Relaxed structures from a DFT study of interstitial H near the interface of SiO2 on Si(111)

They can include metastable forms and reference structures, such as a clean host or a free molecule. Learned potentials proposed many of the starting structures, and made any amorphous part.

A periodic cell (H13O170Si364, charge -1), relaxed in HSE06:
547
Lattice="11.5491 13.3358 0 -11.5491 13.3358 0 -0.2515 0.7446 30.4363" pbc="T T T"
Si 1.696 16.955 0.372
Si -2.026 3.618 0.566
Si -2.004 16.938 0.555
Si -0.112 0.288 0.709
Si 0.017 6.904 0.746
Si -2.003 10.239 0.679
Si -5.968 10.34 0.709
Si 1.833 10.288 0.74
Si 5.594 10.347 0.711
Si -3.942 13.555 0.659
Si -0.124 13.629 0.713
Si 7.595 13.553 0.664
Si -1.976 23.607 0.696
Si 1.944 3.461 0.761
Si 3.754 6.94 0.752
Si -7.774 13.738 0.809
Si 3.773 13.739 0.755
Si -5.893 16.941 0.847
Si 5.618 16.925 0.803
Si 0.049 20.27 0.776
Si 3.716 20.261 0.772
Si 1.832 23.62 0.757
Si -3.948 6.862 0.874
Si -3.929 20.19 0.869
Si -0.103 2.514 1.449
Si -3.988 9.17 1.389
Si 7.578 9.173 1.364
Si 1.847 12.535 1.439
Si -3.913 15.816 1.401
Si 7.61 15.817 1.39
Si -0.089 15.859 1.445
Si 1.891 5.729 1.493
Si -1.95 5.805 1.488
Si -0.075 9.142 1.492
Si -7.813 9.153 1.534
Si 3.739 9.162 1.529
Si -9.703 12.53 1.456
Si -5.877 12.533 1.511
Si -2.016 12.464 1.47
Si 5.655 12.541 1.516
Si 9.53 12.488 1.48
Si -1.925 19.138 1.466
Si -0.08 22.496 1.528
Si 3.636 15.929 1.571
Si 1.875 19.047 1.554
Si 5.643 19.143 1.576
Si -5.89 19.16 1.598
Si -7.743 15.848 1.776
Si -0.088 2.498 3.825
Si -1.973 5.802 3.843
Si -0.085 9.148 3.842
Si -3.95 9.162 3.779
Si 7.611 9.165 3.762
Si -9.708 12.506 3.827
Si -2.012 12.48 3.827
Si 1.838 12.51 3.809
Si 9.54 12.489 3.835
Si -3.907 15.814 3.788
Si -0.078 15.827 3.811
Si 7.628 15.812 3.777
Si -1.959 19.138 3.827
Si 1.866 5.781 3.856
Si -7.786 9.159 3.878
Si 3.765 9.159 3.872
Si -5.864 12.505 3.865
Si 5.684 12.508 3.862
Si 3.764 15.836 3.89
Si 1.876 19.138 3.886
Si -5.867 19.162 3.925
Si 5.669 19.155 3.906
Si -0.081 22.49 3.869
Si -7.766 15.83 4.062
Si -3.92 4.7 4.595
Si -2.022 8.043 4.597
Si 1.841 8.023 4.613
Si -5.851 8.054 4.638
Si 5.706 8.066 4.636
Si -7.791 11.39 4.64
Si -3.935 11.37 4.612
Si -0.077 11.38 4.604
Si 3.753 11.393 4.63
Si 7.613 11.372 4.605
Si -1.993 14.71 4.606
Si 1.837 14.717 4.638
Si 5.701 14.729 4.63
Si 9.54 14.715 4.609
Si -3.904 18.04 4.598
Si -0.056 18.032 4.647
Si -2.021 21.375 4.597
Si 1.843 21.367 4.642
Si -0.08 24.722 4.622
Si -0.065 4.701 4.651
Si 3.774 4.729 4.734
Si -9.733 14.706 4.67
Si -5.807 14.71 4.677
Si 3.772 18.033 4.707
Si -3.918 4.709 6.955
Si -0.07 4.706 6.998
Si -2.012 8.042 6.968
Si 1.846 8.032 6.966
Si -5.847 8.053 6.991
Si 5.707 8.059 6.99
Si -7.785 11.384 6.999
Si -3.927 11.366 6.971
Si -0.083 11.377 6.962
Si 3.762 11.384 6.989
Si 7.624 11.368 6.965
Si -9.724 14.701 7.024
Si -5.826 14.702 7.019
Si -2.003 14.705 6.967
Si 1.835 14.703 6.995
Si 5.708 14.71 6.982
Si 9.542 14.711 6.97
Si -3.911 18.046 6.957
Si -0.07 18.04 6.991
Si 3.778 18.04 7.034
Si -2.011 21.377 6.967
Si 1.848 21.377 6.985
Si -0.083 24.717 6.976
Si 3.775 4.719 7.058
Si 1.833 10.255 7.747
Si -0.102 0.254 7.791
Si -2.003 3.599 7.752
Si 1.845 3.594 7.793
Si -3.929 6.929 7.769
Si -0.078 6.937 7.759
Si 3.778 6.95 7.777
Si -5.852 10.273 7.774
Si -1.999 10.264 7.763
Si 5.697 10.279 7.77
Si -7.774 13.606 7.789
Si -3.909 13.58 7.775
Si -0.09 13.59 7.773
Si 3.775 13.608 7.778
Si 7.625 13.588 7.755
Si -5.825 16.936 7.764
Si -1.999 16.93 7.751
Si 1.846 16.926 7.783
Si 5.721 16.932 7.761
Si -3.927 20.265 7.771
Si -0.078 20.27 7.759
Si 3.776 20.271 7.77
Si -2.002 23.599 7.763
Si 1.834 23.597 7.762
Si -2.001 3.603 10.1
Si 1.849 3.596 10.136
Si -3.928 6.933 10.134
Si -0.065 6.936 10.117
Si 3.779 6.936 10.122
Si 1.827 10.246 10.1
Si -5.848 10.271 10.13
Si -1.996 10.267 10.128
Si 5.701 10.274 10.126
Si -3.92 13.579 10.123
Si -0.098 13.584 10.132
Si 3.776 13.604 10.144
Si 7.625 13.583 10.109
Si 11.447 13.585 10.146
Si -5.819 16.934 10.107
Si -2 16.935 10.098
Si 1.849 16.93 10.128
Si 5.73 16.931 10.103
Si -3.928 20.269 10.136
Si -0.065 20.271 10.116
Si 3.779 20.265 10.115
Si -1.997 23.603 10.128
Si 1.828 23.585 10.111
Si -7.774 13.604 10.154
Si -0.09 2.487 10.886
Si -1.987 5.829 10.885
Si 1.862 5.82 10.911
Si -0.088 9.143 10.942
Si -7.784 9.154 10.874
Si -3.917 9.164 10.914
Si 3.765 9.161 10.876
Si -9.713 12.465 10.887
Si -5.843 12.486 10.934
Si 1.838 12.463 10.876
Si 5.706 12.489 10.93
Si -3.903 15.802 10.886
Si -0.089 15.819 10.881
Si 7.645 15.802 10.883
Si -7.748 15.853 10.891
Si 3.8 15.852 10.885
Si -5.858 19.144 10.91
Si 5.692 19.141 10.908
Si -1.986 19.161 10.882
Si 1.862 19.152 10.908
Si -3.918 22.501 10.912
Si -0.089 22.479 10.942
Si -2.019 12.479 10.955
Si 9.522 12.479 10.954
Si -0.082 2.488 13.225
Si -1.969 5.833 13.231
Si 3.76 9.156 13.214
Si -9.721 12.446 13.229
Si 1.829 12.444 13.221
Si -3.889 15.796 13.232
Si -0.083 15.82 13.222
Si 7.661 15.797 13.229
Si -7.732 15.879 13.236
Si 3.816 15.878 13.23
Si -1.968 19.163 13.226
Si 3.76 22.488 13.212
Si 1.876 5.817 13.271
Si -0.102 9.132 13.319
Si -3.912 9.167 13.274
Si -5.846 12.488 13.298
Si -2.046 12.486 13.328
Si 5.706 12.488 13.296
Si 9.5 12.486 13.327
Si -5.864 19.132 13.268
Si 5.686 19.13 13.266
Si 1.876 19.151 13.268
Si -3.912 22.502 13.272
Si -0.101 22.467 13.317
Si -9.663 14.709 13.838
Si 1.886 14.707 13.833
Si -3.886 4.695 13.93
Si -5.854 8.043 13.941
Si 5.694 8.045 13.943
Si -3.887 18.03 13.929
Si -0.054 4.704 14.02
Si 1.866 8.036 14.047
Si -7.783 11.357 14.019
Si 3.767 11.361 14.017
Si -5.832 14.74 14.024
Si 5.717 14.741 14.019
Si -0.052 18.036 14.018
Si 1.866 21.37 14.046
Si -2.038 8.014 14.13
Si -0.119 11.372 14.061
Si -1.975 14.722 14.11
Si 9.575 14.723 14.105
Si -2.037 21.344 14.119
Si -0.121 24.707 14.063
Si -3.96 11.356 14.18
Si 7.59 11.353 14.183
Si -7.781 18.066 14.183
Si 3.769 18.063 14.179
Si -9.62 14.682 16.119
Si 1.929 14.68 16.114
Si -3.861 17.993 16.241
Si 7.689 17.995 16.243
Si -5.857 8.04 16.256
Si 5.692 8.043 16.258
Si -0.019 4.713 16.366
Si 1.88 8.037 16.399
Si -7.812 11.342 16.364
Si 3.738 11.345 16.362
Si -0.178 11.363 16.418
Si -5.833 14.75 16.367
Si 5.717 14.75 16.361
Si -0.016 18.043 16.365
Si 1.879 21.372 16.398
Si -0.177 24.696 16.421
Si -2.074 7.949 16.526
Si -1.943 14.743 16.502
Si 9.61 14.746 16.492
Si -2.072 21.273 16.51
Si -4.005 11.334 16.599
Si 7.551 11.328 16.604
Si -7.781 18.073 16.629
Si 3.771 18.07 16.624
Si -7.749 13.582 17.023
Si 3.8 13.585 17.021
Si 1.766 10.276 17.083
Si -11.478 13.622 17.056
Si 0.072 13.623 17.056
Si 1.82 16.781 17.15
Si -4.099 20.125 17.148
Si 1.766 23.61 17.089
Si 1.815 3.45 17.152
Si -1.933 3.68 17.227
Si -4.1 6.79 17.153
Si -0.038 6.928 17.166
Si -3.936 13.643 17.169
Si 7.619 13.643 17.151
Si -5.751 16.982 17.156
Si -1.933 17.016 17.226
Si 5.8 16.981 17.157
Si -0.037 20.26 17.162
Si 3.855 7.058 17.306
Si -5.991 10.154 17.265
Si -2.062 10.169 17.304
Si 5.558 10.158 17.266
Si 3.854 20.389 17.301
Si -2.055 23.484 17.299
H -7.807 13.615 18.501
H 3.743 13.622 18.5
O -11.003 13.793 18.636
O 0.553 13.789 18.634
O 1.521 2.991 18.728
O -4.637 6.471 18.704
O 1.648 10.304 18.713
O 1.539 16.318 18.727
O -4.633 19.809 18.701
O 1.649 23.643 18.721
O -4.115 13.86 18.794
O 7.451 13.872 18.775
O -5.413 17.225 18.763
O 6.134 17.223 18.765
O -1.821 3.914 18.864
O 4.143 7.457 18.908
O -6.298 9.849 18.879
O 5.246 9.859 18.88
O -1.819 17.254 18.862
O 4.14 20.784 18.903
O -1.985 23.23 18.942
O -2.008 9.967 18.953
Si 0.175 6.826 19.496
Si -10.348 14.963 19.545
Si 1.207 14.957 19.545
Si 0.174 20.162 19.493
Si -4.983 18.519 19.647
Si 6.564 18.517 19.652
Si -7.002 8.73 19.847
H 1.22 5.848 19.874
Si 4.543 8.742 19.851
H 1.215 19.179 19.87
O -1.283 6.271 20.037
O 8.028 11.656 20.005
O -1.286 19.613 20.033
O 0.61 8.288 20.105
Si 1.617 9.568 20.139
O -3.573 11.682 20.107
Si 8.042 13.258 20.127
O 0.617 21.62 20.104
Si 1.623 22.9 20.144
Si -2.021 4.824 20.201
Si -3.517 13.288 20.164
Si -2.02 18.164 20.198
O -2.004 13.792 20.348
O -9.001 14.431 20.259
O 2.541 14.413 20.273
Si -2.627 23.696 20.35
Si -2.647 10.389 20.376
O 9.532 13.803 20.367
O -3.612 4.917 20.457
O 3.144 9.205 20.514
O -3.611 18.253 20.454
O 3.151 22.536 20.513
O 0.137 1.89 20.724
O 0.136 15.231 20.715
O -6.222 18.724 20.679
O 5.325 18.719 20.686
O -3.56 9.246 21.048
O -6.01 8.494 21.128
O 5.533 8.52 21.137
O -3.564 22.592 21.053
O 1.115 10.659 21.206
O 1.125 23.985 21.221
O -1.493 10.719 21.433
O 7.157 13.686 21.364
O -4.344 13.822 21.406
Si -0.905 14.229 21.438
Si 10.643 14.226 21.448
O -1.484 24.046 21.412
O -1.406 4.149 21.511
O -6.778 14.725 21.547
O -1.404 17.492 21.508
O 4.757 14.684 21.561
Si -8.374 14.796 21.694
Si 3.162 14.775 21.712
Si -4.831 9.158 22.047
Si -0.114 11.287 22.021
O -0.158 12.898 21.954
Si -0.115 24.614 22.021
O -0.161 26.225 21.951
Si 6.715 9.181 22.054
O -8.824 16.291 22.13
O 2.728 16.277 22.138
Si 5.196 18.846 22.296
Si -6.341 18.853 22.29
Si -5.515 14.217 22.401
Si 6.052 14.198 22.374
O 1.406 6.831 22.61
O -5.241 10.618 22.608
O 6.314 10.648 22.614
O -1.525 15.122 22.644
O 1.396 20.165 22.612
O -4.91 6.09 22.704
O 10.033 15.12 22.66
O -4.898 19.441 22.687
O 3.958 6.443 22.774
O -8.898 13.771 22.84
O 3.946 19.774 22.777
Si -1.107 3.351 22.867
O 2.624 13.762 22.861
Si -1.109 16.686 22.86
H 0.638 7.256 22.991
H 0.622 20.579 22.993
O -6.406 17.445 23.077
O 5.125 17.438 23.084
O 0.435 3.44 23.239
O 6.702 15.39 23.23
O 0.432 16.771 23.229
O -5.964 12.972 23.292
O -4.427 8.402 23.44
O 5.633 13.024 23.371
O -4.952 15.339 23.398
O -4.435 21.751 23.445
Si 1.997 3.383 23.518
O 0.032 10.813 23.542
Si 1.993 16.715 23.52
O 0.008 24.147 23.547
Si 2.57 6.338 23.625
Si 2.557 19.673 23.63
Si -5.511 11.56 23.888
Si 6.058 11.578 23.909
Si -4.52 6.9 24.029
Si -4.505 20.239 24.018
O -1.845 4.036 24.111
O 2.464 4.799 24.066
Si 6.05 16.577 24.088
O -1.85 17.363 24.105
O 2.455 18.133 24.068
Si -5.544 16.617 24.16
Si -9.275 14.032 24.402
Si 2.253 14.034 24.426
O -9.199 15.622 24.648
O -3.108 19.666 24.634
O -3.126 6.33 24.653
O -10.792 13.589 24.669
O 0.737 13.597 24.712
O 2.336 15.625 24.657
O -6.735 11.043 24.796
O 4.824 11.062 24.803
H -1.692 13.035 24.841
O -4.308 17.398 24.812
O 7.236 17.39 24.791
O -4.226 11.744 24.865
O 7.353 11.719 24.88
H 9.865 13.106 24.902
O 2.297 24.208 24.947
O 2.389 7.125 25.035
Si 0.731 10.559 24.964
O 2.308 10.865 24.961
O 2.37 20.46 25.04
Si 0.719 23.901 24.966
Si -2.897 4.761 25.069
Si -2.885 18.1 25.07
O -5.721 19.977 25.074
O 5.804 20.012 25.082
O 0.602 8.996 25.295
O -8.24 13.236 25.349
O 5.122 16.003 25.272
O 0.592 22.341 25.306
O 3.297 13.241 25.363
O -6.52 16.207 25.376
Si -8.005 11.652 25.585
Si 3.549 11.661 25.594
Si -0.466 13.025 25.635
Si -0.425 26.396 25.642
O 0.004 11.515 26.038
O 0.012 24.877 26.039
Si 1.484 7.919 26.112
Si 1.474 21.261 26.122
Si -4.024 11.972 26.46
Si 7.553 11.963 26.471
O -2.445 4.619 26.612
O -2.407 17.979 26.608
Si 5.691 19.549 26.639
Si -5.783 19.612 26.657
O -4.056 13.535 26.845
O 7.555 13.529 26.847
Si 5.075 16.453 26.826
O -2.62 11.298 26.903
O 8.95 11.288 26.923
Si -6.454 16.6 26.943
O 5.623 17.97 26.902
O 0.354 7.121 26.977
O -0.688 13.902 26.958
O 10.999 13.966 26.96
O -5.738 18.049 27.04
O 0.352 20.47 27.002
O -4.499 6.804 27.237
O 2.483 8.574 27.202
O -7.79 11.436 27.176
O 3.77 11.446 27.182
O -4.462 20.343 27.181
O 2.481 21.923 27.201
O 4.399 6.81 27.293
O -5.196 11.251 27.272
O 6.368 11.263 27.28
O 4.366 20.134 27.312
O 3.603 16.344 27.418
O -7.906 16.672 27.618
O -5.634 15.467 27.731
O 5.981 15.461 27.702
O -0.583 3.157 27.809
O -0.936 9.35 27.791
O -3.068 15.745 27.753
O 8.543 15.714 27.823
O -0.6 16.419 27.789
O -0.917 22.709 27.784
Si -2.103 3.696 27.901
O 1.533 14.885 27.9
O -9.958 15.115 27.943
Si -2.099 17.016 27.883
Si 3.777 8.084 28.042
O 4.895 9.236 28.038
Si -6.54 10.829 28.017
Si 5.021 10.841 28.02
Si -4.245 14.691 27.957
Si 7.345 14.671 27.969
Si -0.064 14.909 28.047
Si -0.005 1.663 28.058
O -2.065 7.013 28.11
Si -0.64 7.771 28.089
O -6.663 9.225 28.051
O -3.511 9.161 28.078
Si -2.282 10.22 28.058
Si -0.618 21.138 28.125
Si 3.757 21.415 28.059
Si -2.23 23.599 28.112
O -2.049 20.386 28.175
Si -3.577 7.562 28.282
Si -3.554 20.954 28.333
O -3.469 22.564 28.268
Si 2.724 15.72 28.609
Si -8.846 15.984 28.724
O -2.317 4.417 29.338
O -2.33 17.713 29.327
O -0.44 1.087 29.5
O 0.01 7.619 29.55
O 3.395 7.687 29.545
O -2.179 10.996 29.465
O 5.072 11.35 29.537
O -6.487 11.351 29.533
O -4.22 14.097 29.454
O 7.328 14.067 29.461
O -0.508 14.384 29.505
O 3.559 14.675 29.54
O 2.139 16.919 29.485
O -2.068 24.42 29.487
O 1.992 3.821 29.605
O -8.027 14.928 29.648
O 3.364 21.028 29.56
O 0.045 21.065 29.58
O -4.242 7.28 29.702
H 1.602 10.978 29.686
O -4.282 20.566 29.701
H 1.588 24.327 29.701
H -6.315 17.707 29.804
H 5.323 17.744 29.75
H 0.514 18.452 29.87
